Relaxed structures from a DFT study of these cases:
- an O vacancy with 2 N in place of 2 O beside it near the interface of amorphous HfO2 on amorphous In3GaZn2O8
- an O vacancy near the interface of amorphous HfO2 on amorphous In3GaZn2O8

They can include metastable forms and reference structures, such as a clean host or a free molecule. Learned potentials proposed many of the starting structures, and made any amorphous part.

A periodic cell (Ga10Hf40In30N2O157Zn20), relaxed in r2SCAN:
259
Lattice="11 0 0 0 11 0 0 0 26.6804" pbc="T T T"
In 1.659 9.26 0.241
O 4.305 5.711 0.323
O 4.994 0.035 0.53
O 3.413 8.257 0.694
Ga 0.795 4.085 0.753
In 9.575 1.827 0.931
O 10.475 5.396 0.908
Zn 5.019 1.9 1.094
O 0.367 7.784 1.109
O 6.961 5.308 1.436
Zn 6.874 7.401 1.453
O 7.393 9.659 1.461
O 8.821 7.342 1.569
In 9.568 9.394 1.77
O 0.531 2.609 1.91
In 4.806 9.498 1.934
O 0.648 10.217 1.884
In 1.825 0.958 2.016
O 1.898 5.043 2.001
In 3.616 6.498 2.094
Zn 7.173 0.417 2.259
In 8.847 5.264 2.329
O 3.521 2.167 2.421
Ga 0.691 6.457 2.399
O 9.191 0.412 2.466
O 6.385 2.277 2.508
Zn 5.897 4.125 2.479
O 9.101 3.199 2.747
O 5.33 7.611 2.761
O 3.079 10.408 2.925
Zn 2.99 3.802 3.319
O 2.077 7.344 3.276
O 4.559 5.022 3.472
O 5.742 10.7 3.518
O 10.471 5.915 3.662
In 1.489 9.245 3.693
Zn 4.21 0.854 3.816
O 10.222 9.084 3.872
Zn 7.717 2.444 3.963
In 10.96 3.39 3.974
O 0.663 1.261 4.235
O 7.85 5.617 4.23
In 9.907 0.124 4.495
In 5.723 6.582 4.662
In 9.202 7.372 4.665
O 1.823 3.917 4.822
O 7.966 0.69 4.923
O 7.246 8.096 4.853
In 6.6 9.944 5.3
O 3.459 1.348 5.468
O 9.739 3.619 5.621
O 6.999 3.101 5.676
O 3.797 6.9 5.68
O 1.812 9.295 5.747
Ga 8.039 4.652 5.85
In 1.501 1.16 6.21
In 2.608 5.228 6.26
O 4.709 9.703 6.313
O 6.288 5.522 6.364
O 10.621 0.042 6.498
O 9.867 7.938 6.545
Ga 3.316 8.463 6.516
Ga 4.22 0.41 6.874
In 7.603 1.429 6.931
Zn 5.463 3.592 6.924
Zn 0.285 9.175 6.965
O 7.436 10.352 7.184
O 5.542 1.555 7.388
O 8.81 5.306 7.425
O 0.963 5.523 7.441
In 10.543 3.962 7.639
O 3.823 4.277 7.595
O 2.695 0.286 7.87
O 0.814 2.242 7.914
Ga 9.129 7.039 7.929
O 9.048 2.315 8.073
Zn 6.282 6.082 8.164
O 2.809 8.1 8.26
In 10.282 0.572 8.551
O 7.526 7.543 8.741
O 6.322 4.096 8.808
O 0.469 9.767 8.847
Zn 1.45 6.71 8.933
In 7.006 9.647 9.061
Zn 2.116 1.932 9.337
O 10.407 7.021 9.276
Zn 5.39 1.256 9.387
In 2.611 9.812 9.508
O 4.952 10.328 9.587
O 7.257 1.211 9.698
In 7.98 3.335 9.738
In 4.345 4.419 9.708
O 9.032 10.013 9.715
O 3.956 2.359 9.82
O 9.994 4.236 9.789
O 5.264 6.486 9.804
O 2.598 5.685 10.205
Ga 10.504 8.801 10.254
O 10.363 1.177 10.525
O 1.325 8.057 10.713
O 2.296 0.446 10.751
Ga 9.801 5.912 10.759
In 6.982 7.096 10.994
In 3.731 7.232 11.032
O 1.617 2.954 11.129
In 8.461 0.524 11.236
O 7.968 5.274 11.162
O 6.69 9.146 11.168
O 9.161 7.65 11.335
In 10.596 3.005 11.54
O 3.542 9.166 11.634
Ga 5.156 10.12 11.573
Zn 0.75 0.381 11.835
O 8.437 2.698 11.805
In 3.621 1.956 11.932
N 4.193 4.067 11.961
In 2.064 4.753 12.066
O 10.796 9.692 12.102
O 5.485 0.871 12.241
O 10.819 5.197 12.187
O 5.412 6.85 12.523
Zn 8.26 4.314 12.801
In 1.383 8.366 12.792
O 10.853 1.526 13.15
In 9.139 8.789 13.106
O 8.085 10.711 13.062
Ga 4.709 5.25 13.223
O 2.639 6.599 13.19
O 2.661 1.022 13.599
O 5.23 9.861 13.705
O 1.253 3.961 13.945
O 10.745 7.478 13.859
Zn 5.856 8.034 14.047
O 7.728 7.739 14.106
Hf 6.397 0.408 14.22
O 9.039 4.71 14.419
Hf 10.979 5.584 14.386
Zn 3.404 10.369 14.357
Zn 9.798 0.779 14.669
Hf 1.219 2.063 14.678
O 2.241 8.793 14.708
N 4.502 5.331 15.021
O 5.273 2.034 15.072
Hf 3.201 6.979 15.349
O 0.528 0.034 15.425
O 8.13 0.381 15.411
O 10.425 2.534 15.6
Zn 8.288 6.722 15.576
O 4.887 8.086 15.743
O 1.502 5.948 15.819
Hf 5.705 3.939 15.914
O 2.504 2.397 16.236
O 5.865 10.805 16.2
O 7.495 2.78 16.333
O 10.012 5.936 16.25
O 7.053 5.377 16.417
O 3.172 10.702 16.353
Hf 9.197 3.888 16.457
Hf 1.361 9.753 16.662
Hf 4.362 1.217 16.829
O 7.656 7.934 17.081
Hf 7.843 0.925 17.31
O 2.539 7.811 17.328
O 10.838 8.273 17.328
Hf 5.856 8.975 17.295
O 4.625 3.492 17.443
O 0.174 4.122 17.597
Hf 0.643 6.38 17.65
O 9.573 10.685 17.662
Hf 2.036 3.303 17.939
O 5.976 1.323 18.289
O 9.258 2.077 18.265
O 8.674 4.65 18.258
Hf 9.1 8.815 18.326
Hf 7.106 6.021 18.379
O 5.327 7.323 18.413
O 7.296 10.081 18.512
O 1.399 10.611 18.501
O 3.405 1.837 18.669
O 2.218 5.199 18.714
O 4.624 9.811 18.757
O 0.906 2.096 19.077
Hf 3.513 8.071 19.207
Hf 10.533 0.522 19.282
Hf 10.103 3.662 19.444
O 6.108 4.736 19.414
Hf 5.232 2.974 19.487
O 10.696 5.863 19.52
O 8.368 7.19 19.498
O 1.476 7.719 19.769
O 10.15 9.416 19.932
Hf 2.638 0.555 20.091
Hf 6.252 10.986 20.172
O 6.827 2.253 20.527
Hf 1.543 5.777 20.644
O 3.693 6.635 20.623
O 9.925 1.934 20.726
O 4.58 1.068 20.768
O 8.758 4.455 20.763
O 2.982 9.591 20.768
O 0.764 0.11 21.007
O 0.568 3.982 21.01
O 4.29 3.716 21.134
O 7.995 10.864 21.065
Hf 9.3 6.34 21.168
Hf 0.724 9.037 21.254
O 2.344 1.915 21.645
O 5.834 9.599 21.665
O 0.11 6.963 21.906
Hf 7.478 3.456 21.976
Hf 0.402 2.126 22.077
O 8.017 7.613 22.082
Hf 4.412 5.538 22.208
O 6.422 5.177 22.39
O 2.29 5.667 22.518
Hf 7.974 9.572 22.547
Hf 4.116 2.193 22.68
Hf 4.029 9.206 22.65
O 10.097 9.384 22.739
O 1.998 8.575 22.852
O 8.872 5.392 23.078
O 4.016 0.125 23.174
O 6.153 2.338 23.225
O 8.812 2.647 23.298
O 4.823 7.354 23.256
O 4.038 4.095 23.615
O 0.584 0.659 23.702
O 0.391 3.239 23.796
Hf 7.255 6.597 23.804
Hf 1.351 6.885 23.826
O 8.503 10.92 24.182
O 7.201 8.621 24.292
O 3.184 1.939 24.613
Hf 9.684 4.222 24.555
Hf 10.405 10.231 24.599
Hf 7.466 1.715 24.697
O 3.811 9.215 24.834
O 6.064 0.197 24.921
O 10.933 5.904 24.909
O 5.76 5.807 25.013
O 2.797 6.303 25.043
O 0.533 8.511 25.209
Hf 4.063 0.167 25.287
Hf 1.106 1.885 25.278
O 8.023 3.505 25.532
O 8.403 6.227 25.485
Hf 3.812 4.279 25.588
Hf 4.48 7.367 25.59
O 10.752 0.556 26.144
Hf 7.231 9.874 26.053
O 10.566 3.121 26.195
O 9.238 9.142 26.178
O 5.276 3.126 26.324
O 2.112 3.514 26.292
Zn 6.722 4.683 26.318
Hf 10.008 7.118 26.333
O 2.31 0.318 26.493
O 7.88 0.944 26.628
O 5.981 8.301 26.614

A periodic cell (Ga10Hf40In30N2O157Zn20, charge +3, net moment 1 μB), relaxed in r2SCAN:
259
Lattice="11 0 0 0 11 0 0 0 26.6804" pbc="T T T"
O 7.891 0.964 0.004
O 4.328 5.73 0.342
In 1.716 9.26 0.275
O 5.055 0.014 0.536
Ga 0.832 4.089 0.756
O 3.458 8.256 0.753
O 10.519 5.41 0.923
In 9.618 1.837 0.953
Zn 5.033 1.893 1.054
O 0.397 7.797 1.15
O 6.971 5.31 1.441
Zn 6.909 7.409 1.428
O 7.424 9.63 1.482
O 8.857 7.344 1.621
In 9.624 9.402 1.803
O 0.564 2.629 1.926
O 0.716 10.211 1.943
In 1.865 0.961 2.009
O 1.927 5.027 2.046
In 4.849 9.502 1.966
In 3.652 6.496 2.121
Zn 7.207 0.428 2.174
In 8.868 5.265 2.306
O 3.543 2.185 2.394
Ga 0.73 6.461 2.414
O 9.229 0.414 2.486
O 6.357 2.259 2.527
Zn 5.895 4.116 2.458
O 9.114 3.207 2.755
O 5.384 7.61 2.782
O 3.147 10.431 2.975
Zn 3.001 3.789 3.325
O 2.12 7.314 3.338
O 4.573 5.012 3.505
O 5.821 10.701 3.531
O 10.53 5.867 3.68
In 1.583 9.239 3.735
Zn 4.325 0.916 3.75
Zn 7.743 2.367 3.91
In 10.967 3.456 3.936
O 10.298 9.101 3.912
O 0.702 1.333 4.231
O 7.913 5.654 4.207
In 9.999 0.149 4.508
In 5.8 6.58 4.626
In 9.268 7.382 4.646
O 1.86 3.806 4.918
O 8.061 0.685 4.955
O 7.308 8.071 4.994
In 6.674 9.953 5.291
O 3.597 1.456 5.412
O 7.077 3.077 5.615
O 9.814 3.697 5.651
Ga 8.106 4.644 5.783
O 3.903 6.879 5.777
O 1.925 9.198 5.81
In 1.611 1.524 6.13
In 2.655 5.25 6.206
O 6.301 5.43 6.279
O 4.775 9.732 6.395
O 10.793 0.151 6.528
O 9.999 7.997 6.513
Ga 3.434 8.45 6.569
Zn 5.488 3.57 6.726
Ga 4.278 0.474 6.807
In 7.652 1.471 6.93
Zn 0.363 9.289 6.928
O 7.469 10.405 7.179
O 5.578 1.6 7.434
O 8.811 5.441 7.377
O 3.813 4.144 7.517
O 1.078 5.569 7.492
In 10.55 4.066 7.649
O 2.74 0.5 7.808
O 0.888 2.415 7.924
Ga 9.183 7.174 7.874
Zn 6.613 6.09 8.002
O 9.098 2.355 8.079
O 2.954 8.102 8.423
In 10.409 0.678 8.524
O 6.511 4.069 8.658
O 7.607 7.675 8.713
Zn 1.323 6.915 8.799
O 0.581 9.671 8.911
In 6.989 9.807 9.048
Zn 2.199 2.172 9.322
O 10.412 7.135 9.301
Zn 5.403 1.336 9.421
In 4.618 4.433 9.422
In 2.694 10.065 9.364
O 5.391 6.487 9.496
O 9.047 10.141 9.637
O 4.861 10.431 9.617
O 7.263 1.184 9.732
In 8.078 3.336 9.751
O 10.069 4.304 9.773
O 4.072 2.532 10.032
Ga 10.293 8.886 10.156
In 3.821 7.33 10.446
O 10.439 1.223 10.494
O 2.256 0.603 10.674
Ga 9.737 5.916 10.771
O 1.749 6.876 10.809
In 7.032 7.188 10.902
O 7.936 5.309 11.108
O 6.649 9.256 11.081
O 1.717 3.134 11.167
O 3.836 5.155 11.237
In 8.514 0.582 11.275
O 9.124 7.704 11.313
O 3.342 9.11 11.417
In 10.628 3.023 11.629
Ga 5.061 10.108 11.597
Zn 0.724 0.307 11.796
O 8.515 2.722 11.757
O 0.083 9.451 11.815
In 3.459 1.86 11.946
In 1.858 5.01 11.989
O 10.733 5.201 12.192
O 5.356 0.9 12.279
O 5.425 7.141 12.317
In 1.606 8.188 12.577
Zn 7.874 4.239 12.857
Ga 4.518 5.689 12.904
O 10.809 1.44 13.082
In 9.32 8.712 13.148
O 8.385 10.637 13.09
O 2.833 6.407 13.455
O 2.522 0.994 13.567
O 5.08 9.829 13.583
O 10.919 7.422 13.736
N 6.282 3.782 13.806
O 1.146 3.909 13.899
N 5.054 4.32 13.978
Zn 5.927 8.117 13.981
O 7.779 7.744 14.088
Hf 6.186 0.439 14.314
O 9.056 4.661 14.393
Hf 10.928 5.53 14.396
Zn 3.283 10.416 14.38
O 2.177 8.816 14.511
Zn 9.595 0.648 14.556
Hf 1.046 1.996 14.707
O 5.039 1.783 15.268
O 7.891 0.442 15.433
O 0.303 10.946 15.35
Hf 2.932 7.285 15.484
O 10.257 2.417 15.551
Zn 8.16 6.617 15.551
O 4.878 7.737 15.622
O 1.493 5.889 15.844
Hf 5.728 3.737 15.897
O 5.586 10.539 16.062
O 9.961 5.954 16.222
O 2.291 2.241 16.272
O 2.887 10.609 16.307
Hf 9.182 3.866 16.407
O 6.768 5.414 16.366
O 7.435 2.778 16.45
Hf 1.058 9.824 16.805
Hf 4.153 0.992 16.965
O 7.577 7.873 17.071
Hf 5.768 8.854 17.203
O 2.297 7.987 17.271
Hf 7.779 0.937 17.378
O 4.368 3.46 17.376
O 10.666 8.264 17.403
O 0.09 4.097 17.544
Hf 0.543 6.372 17.655
O 9.476 10.683 17.695
Hf 2.019 3.317 17.919
O 8.585 4.685 18.177
O 5.883 1.266 18.271
O 9.204 2.094 18.272
Hf 7.027 5.994 18.349
O 5.176 7.39 18.43
Hf 8.946 8.804 18.399
O 4.436 9.965 18.475
O 7.152 10.02 18.47
O 1.179 10.731 18.556
O 3.284 1.817 18.715
O 2.094 5.22 18.709
O 0.837 2.196 19.183
Hf 10.4 0.602 19.321
O 5.908 4.774 19.292
Hf 10.028 3.714 19.44
Hf 5.152 2.98 19.466
O 10.621 5.896 19.495
O 8.258 7.188 19.522
Hf 3.555 8.218 19.457
O 1.46 7.77 19.788
O 9.938 9.496 20.043
Hf 5.842 10.733 20.038
Hf 2.412 0.724 20.199
O 6.762 2.406 20.492
O 9.736 2.01 20.744
O 8.633 4.527 20.691
Hf 1.487 5.819 20.655
O 3.589 6.596 20.66
O 4.461 1.051 20.757
O 2.648 9.767 20.788
O 4.996 9.066 20.886
O 0.539 0.226 21.077
O 4.23 3.699 21.139
O 0.403 4.05 21.073
Hf 9.249 6.35 21.169
Hf 0.639 9.093 21.243
O 7.291 10.627 21.357
O 2.234 1.973 21.791
O 0.064 7.002 21.887
Hf 7.477 3.455 21.975
Hf 0.231 2.198 22.141
O 7.998 7.625 22.113
Hf 4.376 5.511 22.221
O 6.391 5.185 22.38
O 2.234 5.652 22.54
Hf 3.858 9.151 22.639
Hf 4.12 2.172 22.686
Hf 8.17 9.538 22.688
O 10.181 9.402 22.835
O 1.926 8.579 22.855
O 4.155 0.05 23.141
O 8.841 5.367 23.08
O 6.173 2.361 23.255
O 8.89 2.62 23.292
O 4.773 7.381 23.271
O 4.017 4.072 23.626
O 0.557 0.701 23.758
Hf 7.243 6.58 23.812
Hf 1.334 6.866 23.847
O 0.422 3.288 23.854
O 7.244 8.646 24.285
O 8.582 10.931 24.281
O 3.204 1.864 24.594
Hf 9.698 4.227 24.571
Hf 7.491 1.72 24.705
Hf 10.481 10.259 24.722
O 6.109 0.196 24.939
O 10.914 5.92 24.922
O 3.724 9.204 24.878
O 5.737 5.802 25.005
O 2.788 6.304 25.068
Hf 4.106 0.132 25.284
Hf 1.155 1.905 25.296
O 0.565 8.509 25.265
O 8.032 3.512 25.521
O 8.399 6.258 25.505
Hf 3.846 4.309 25.599
Hf 4.469 7.38 25.607
Hf 7.262 9.885 26.082
O 10.83 0.567 26.241
O 10.585 3.133 26.218
O 9.271 9.151 26.232
O 5.301 3.143 26.325
O 2.161 3.519 26.306
Zn 6.742 4.699 26.314
Hf 10.027 7.128 26.363
O 2.371 0.319 26.53
O 6.014 8.296 26.582

A periodic cell (Ga10Hf40In30N2O157Zn20, charge +3, net moment 1 μB), relaxed in r2SCAN:
259
Lattice="11 0 0 0 11 0 0 0 26.6804" pbc="T T T"
O 4.329 5.723 0.341
In 1.719 9.256 0.277
O 5.052 0.014 0.534
O 3.466 8.253 0.75
Ga 0.842 4.082 0.757
O 10.531 5.407 0.926
In 9.63 1.833 0.955
Zn 5.044 1.893 1.058
O 0.4 7.798 1.15
O 6.983 5.307 1.445
Zn 6.916 7.405 1.426
O 7.43 9.633 1.48
O 8.864 7.345 1.612
In 9.633 9.402 1.809
O 0.573 2.619 1.925
O 0.727 10.213 1.948
In 1.882 0.961 2.006
O 1.935 5.022 2.049
In 4.855 9.506 1.968
In 3.661 6.494 2.122
Zn 7.22 0.429 2.183
In 8.881 5.273 2.318
O 3.556 2.189 2.402
Ga 0.741 6.461 2.413
O 9.241 0.415 2.491
O 6.379 2.267 2.519
Zn 5.906 4.121 2.472
O 9.133 3.215 2.767
O 5.393 7.613 2.781
O 3.155 10.431 2.984
Zn 3.013 3.79 3.345
O 2.132 7.319 3.335
O 4.584 5.021 3.514
O 5.829 10.71 3.533
O 10.542 5.884 3.687
In 1.591 9.241 3.748
Zn 4.324 0.915 3.767
Zn 7.755 2.377 3.914
O 10.307 9.116 3.922
In 10.982 3.46 3.951
O 7.932 5.672 4.216
O 0.719 1.354 4.265
In 10.016 0.166 4.526
In 5.807 6.601 4.634
In 9.287 7.396 4.669
O 1.87 3.834 4.933
O 8.075 0.701 4.961
O 7.322 8.089 4.998
In 6.685 9.971 5.296
O 3.61 1.48 5.424
O 7.099 3.095 5.621
O 9.841 3.718 5.674
Ga 8.13 4.662 5.793
O 3.912 6.906 5.804
O 1.921 9.197 5.824
In 1.626 1.551 6.179
In 2.655 5.28 6.223
O 6.32 5.448 6.275
O 4.788 9.745 6.403
O 10.025 8.027 6.532
O 10.794 0.193 6.562
Ga 3.436 8.476 6.602
Zn 5.501 3.586 6.718
Ga 4.291 0.49 6.817
In 7.669 1.494 6.944
Zn 0.375 9.338 6.96
O 7.484 10.429 7.179
O 5.589 1.622 7.446
O 8.836 5.469 7.383
O 3.827 4.157 7.503
O 1.099 5.584 7.545
In 10.567 4.084 7.683
O 2.741 0.481 7.788
Ga 9.21 7.197 7.89
O 0.921 2.439 8.002
Zn 6.62 6.127 7.992
O 9.11 2.389 8.095
O 2.931 8.142 8.46
In 10.43 0.731 8.568
O 6.524 4.115 8.654
O 7.625 7.707 8.708
Zn 1.324 6.953 8.835
O 0.576 9.729 8.954
In 6.986 9.852 9.043
O 10.424 7.178 9.334
Zn 5.381 1.379 9.437
In 4.622 4.469 9.401
In 2.688 10.139 9.406
Zn 2.181 2.252 9.488
O 5.377 6.535 9.464
O 4.863 10.467 9.609
O 7.256 1.242 9.732
O 9.036 10.195 9.662
In 8.069 3.369 9.764
O 10.041 4.339 9.808
O 4.105 2.596 10.112
Ga 10.281 8.943 10.184
O 10.424 1.28 10.546
In 3.819 7.359 10.464
O 2.349 0.684 10.749
Ga 9.728 5.951 10.805
O 1.745 6.904 10.903
In 7.035 7.235 10.858
O 7.913 5.355 11.138
O 6.646 9.289 11.06
O 1.684 3.196 11.243
O 3.841 5.202 11.214
In 8.485 0.63 11.291
O 9.124 7.748 11.331
O 3.323 9.146 11.414
Ga 5.05 10.135 11.574
In 10.593 3.076 11.689
Zn 0.805 0.403 11.834
O 8.446 2.771 11.815
O 0.045 9.543 11.857
In 1.897 5.038 12.095
In 3.665 2.075 12.152
O 10.72 5.241 12.226
O 5.477 0.858 12.307
O 5.43 7.193 12.265
In 1.565 8.263 12.566
Ga 4.683 5.638 12.819
Zn 7.716 4.266 12.867
O 10.767 1.45 13.116
O 8.272 10.662 13.097
In 9.299 8.754 13.165
O 2.507 1.008 13.559
N 5.797 4.347 13.593
O 3.048 6.255 13.558
O 5.037 9.767 13.562
N 4.596 3.563 13.728
O 10.911 7.449 13.748
O 1.076 3.937 13.94
Zn 5.888 8.069 13.973
O 7.761 7.793 14.111
Hf 6.309 0.228 14.262
O 8.92 4.68 14.381
Hf 10.844 5.546 14.399
Zn 3.281 10.434 14.358
O 2.216 8.787 14.483
Zn 9.62 0.663 14.612
Hf 1.052 2.007 14.705
O 5.251 1.674 15.19
O 0.334 10.949 15.37
O 7.965 0.281 15.49
Zn 8.092 6.583 15.524
Hf 2.947 7.246 15.457
O 10.251 2.428 15.562
O 4.894 7.673 15.628
Hf 5.718 3.682 15.699
O 1.431 5.924 15.815
O 5.598 10.461 16.049
O 2.335 2.289 16.235
O 9.904 5.923 16.229
O 7.408 2.727 16.293
O 6.74 5.349 16.339
O 2.913 10.639 16.294
Hf 9.13 3.851 16.408
Hf 1.106 9.803 16.799
Hf 4.221 1.02 16.901
O 7.565 7.825 17.07
O 4.516 3.397 17.245
Hf 5.762 8.814 17.208
O 2.331 7.976 17.27
Hf 7.775 0.89 17.371
O 10.673 8.249 17.387
O 0.059 4.084 17.544
Hf 0.531 6.362 17.65
O 9.463 10.652 17.721
Hf 1.958 3.295 17.907
O 9.175 2.077 18.243
O 8.531 4.624 18.182
O 5.89 1.228 18.253
Hf 6.983 5.957 18.324
O 5.16 7.34 18.425
Hf 8.942 8.76 18.389
O 4.436 9.921 18.477
O 7.15 9.979 18.466
O 1.185 10.704 18.545
O 3.301 1.842 18.668
O 2.093 5.188 18.679
O 0.821 2.155 19.148
Hf 10.392 0.566 19.319
O 5.863 4.776 19.313
Hf 5.168 2.96 19.441
Hf 9.999 3.686 19.434
Hf 3.537 8.183 19.434
O 10.603 5.868 19.481
O 8.233 7.143 19.503
O 1.444 7.736 19.763
O 9.935 9.45 20.038
Hf 5.834 10.684 20.031
Hf 2.425 0.702 20.154
O 6.765 2.402 20.474
Hf 1.476 5.791 20.648
O 3.566 6.562 20.646
O 4.461 1.024 20.723
O 9.738 1.976 20.727
O 8.636 4.502 20.7
O 2.646 9.742 20.764
O 4.995 9.028 20.883
O 0.411 4.011 21.041
O 0.547 0.198 21.055
O 4.24 3.665 21.13
Hf 9.234 6.337 21.157
Hf 0.64 9.067 21.232
O 7.29 10.609 21.345
O 2.236 1.942 21.755
O 0.058 6.976 21.871
Hf 7.458 3.445 21.978
Hf 0.24 2.168 22.127
O 7.992 7.615 22.105
Hf 4.37 5.486 22.204
O 6.386 5.175 22.379
O 2.223 5.625 22.532
Hf 3.858 9.13 22.63
Hf 4.117 2.149 22.67
Hf 8.172 9.527 22.682
O 1.926 8.555 22.84
O 10.185 9.388 22.827
O 4.164 0.032 23.126
O 8.836 5.361 23.076
O 6.166 2.339 23.246
O 8.88 2.61 23.281
O 4.766 7.358 23.262
O 4.015 4.054 23.616
O 0.562 0.687 23.746
O 0.418 3.268 23.835
Hf 7.241 6.572 23.811
Hf 1.337 6.847 23.844
O 7.244 8.638 24.278
O 8.586 10.921 24.273
O 3.199 1.843 24.575
Hf 9.7 4.214 24.56
Hf 7.493 1.709 24.702
Hf 10.484 10.246 24.716
O 6.113 0.185 24.939
O 10.915 5.906 24.918
O 3.727 9.193 24.87
O 5.739 5.792 25.007
O 2.792 6.292 25.062
Hf 4.11 0.12 25.277
Hf 1.157 1.895 25.287
O 0.571 8.497 25.261
O 8.031 3.508 25.509
O 8.4 6.258 25.502
Hf 3.854 4.302 25.592
Hf 4.471 7.372 25.608
Hf 7.27 9.878 26.081
O 10.834 0.559 26.23
O 10.59 3.129 26.212
O 9.278 9.146 26.228
O 5.305 3.132 26.315
O 2.166 3.51 26.297
Zn 6.748 4.691 26.319
Hf 10.031 7.121 26.362
O 2.375 0.312 26.525
O 6.021 8.29 26.578
O 7.903 0.961 26.677
